Relaxed crystal structures

ZnAu2SnS4 (I-42m), relaxed in r2SCAN:
{"group": "I-42m", "cell": {"a": 5.535, "c": 11.8}, "sites": [["Au", "4d", 0, 0.5, 0.25], ["Zn", "2a", 0, 0, 0], ["Sn", "2b", 0, 0, 0.5], ["S", "8i", 0.243, 0.243, 0.1181]]}
